Relaxed structures from a DFT study of the aqueous cleavage of the Ge-F bond of [GeF5-F]²⁻ by water (helped by HF); 3 further explicit waters

They can include metastable forms and fragments. Learned potentials proposed many of the starting structures.

The reactants' complex (7 F, 1 Ge, 9 H and 4 O atoms, charge -2, singlet), relaxed in B3LYP-D4 in a continuum of water:
21
pbc="F F F"
F -3.457 1.408 -0.876
Ge -1.891 1.788 -0.03
F -2.779 2.628 1.317
F -0.288 2.131 0.811
F -2.005 0.191 0.883
F -1.736 3.35 -0.953
F -0.966 0.915 -1.37
O 1.06 -0.732 -1.907
F 3.054 0.092 -0.893
O 0.493 -2.937 -0.502
O -0.012 -1.476 1.719
O 1.839 0.585 1.548
H 2.178 -0.269 -1.353
H 0.322 -0.113 -1.697
H 0.827 -1.587 -1.444
H -0.327 -3.376 -0.773
H 0.27 -2.466 0.348
H 0.735 -0.83 1.716
H -0.778 -0.924 1.454
H 1.115 1.189 1.279
H 2.349 0.435 0.725

The products' complex (7 F, 1 Ge, 9 H and 4 O atoms, charge -2, singlet), relaxed in B3LYP-D4 in a continuum of water:
21
pbc="F F F"
F 0.322 -1.138 -1.108
Ge 0.607 0.54 -1.807
F 1.308 -0.198 -3.307
F -1.072 0.535 -2.496
F 2.261 0.557 -1.005
F 0.892 2.215 -2.447
F -3.501 -0.199 0.691
O -1.326 -1.83 0.983
F -2.543 1.8 0.095
O 2.915 -0.774 1.267
O 0.394 0.061 2.049
O -0.081 1.339 -0.168
H -0.812 -1.658 0.167
H -2.142 -1.294 0.877
H -3.065 0.749 0.409
H 2.743 -0.368 0.389
H 2.96 -1.728 1.098
H 1.296 -0.31 1.895
H -0.224 -0.683 1.853
H 0.144 0.856 0.702
H -1.079 1.529 -0.137

An intermediate (7 F, 1 Ge, 9 H and 4 O atoms, charge -2, singlet), relaxed in B3LYP-D4 in a continuum of water:
21
pbc="F F F"
F -0.059 -1.749 -1.323
Ge -0.973 -0.445 -2.074
F -2.496 -1.136 -1.394
F -1.324 1.086 -1.258
F 0.571 0.262 -2.696
F -1.575 -0.643 -3.714
F 0.03 -0.956 2.187
O -0.832 1.492 1.544
F 2.096 -1.286 1.23
O -2.28 -2.063 1.311
O 1.592 2.739 0.832
O 2.569 0.593 -0.698
H -1.147 1.373 0.632
H -0.523 0.593 1.811
H 1.132 -1.141 1.674
H -2.383 -1.756 0.393
H -1.424 -1.679 1.605
H 0.739 2.355 1.136
H 1.974 2.029 0.269
H 1.919 0.46 -1.412
H 2.394 -0.128 -0.055

An intermediate (7 F, 1 Ge, 9 H and 4 O atoms, charge -2, singlet), relaxed in B3LYP-D4 in a continuum of water:
21
pbc="F F F"
F 2.642 -2.565 -1.609
Ge 2.235 -0.877 -1.318
F 0.539 -1.383 -0.886
F 1.585 0.105 -2.626
F 3.904 -0.365 -1.719
F 2.411 -0.214 0.314
F -3.233 0.171 0.72
O -1.74 0.151 -1.572
F -1.612 0.179 2.351
O -0.259 -2.101 1.762
O -0.42 2.567 -0.937
O 0.515 1.599 1.528
H -0.988 -0.434 -1.364
H -2.314 0.112 -0.777
H -2.487 0.182 1.492
H 0.057 -1.908 0.861
H -0.753 -1.292 2.018
H -0.074 2.291 -0.059
H -0.903 1.769 -1.247
H 1.152 0.934 1.213
H -0.256 1.078 1.854
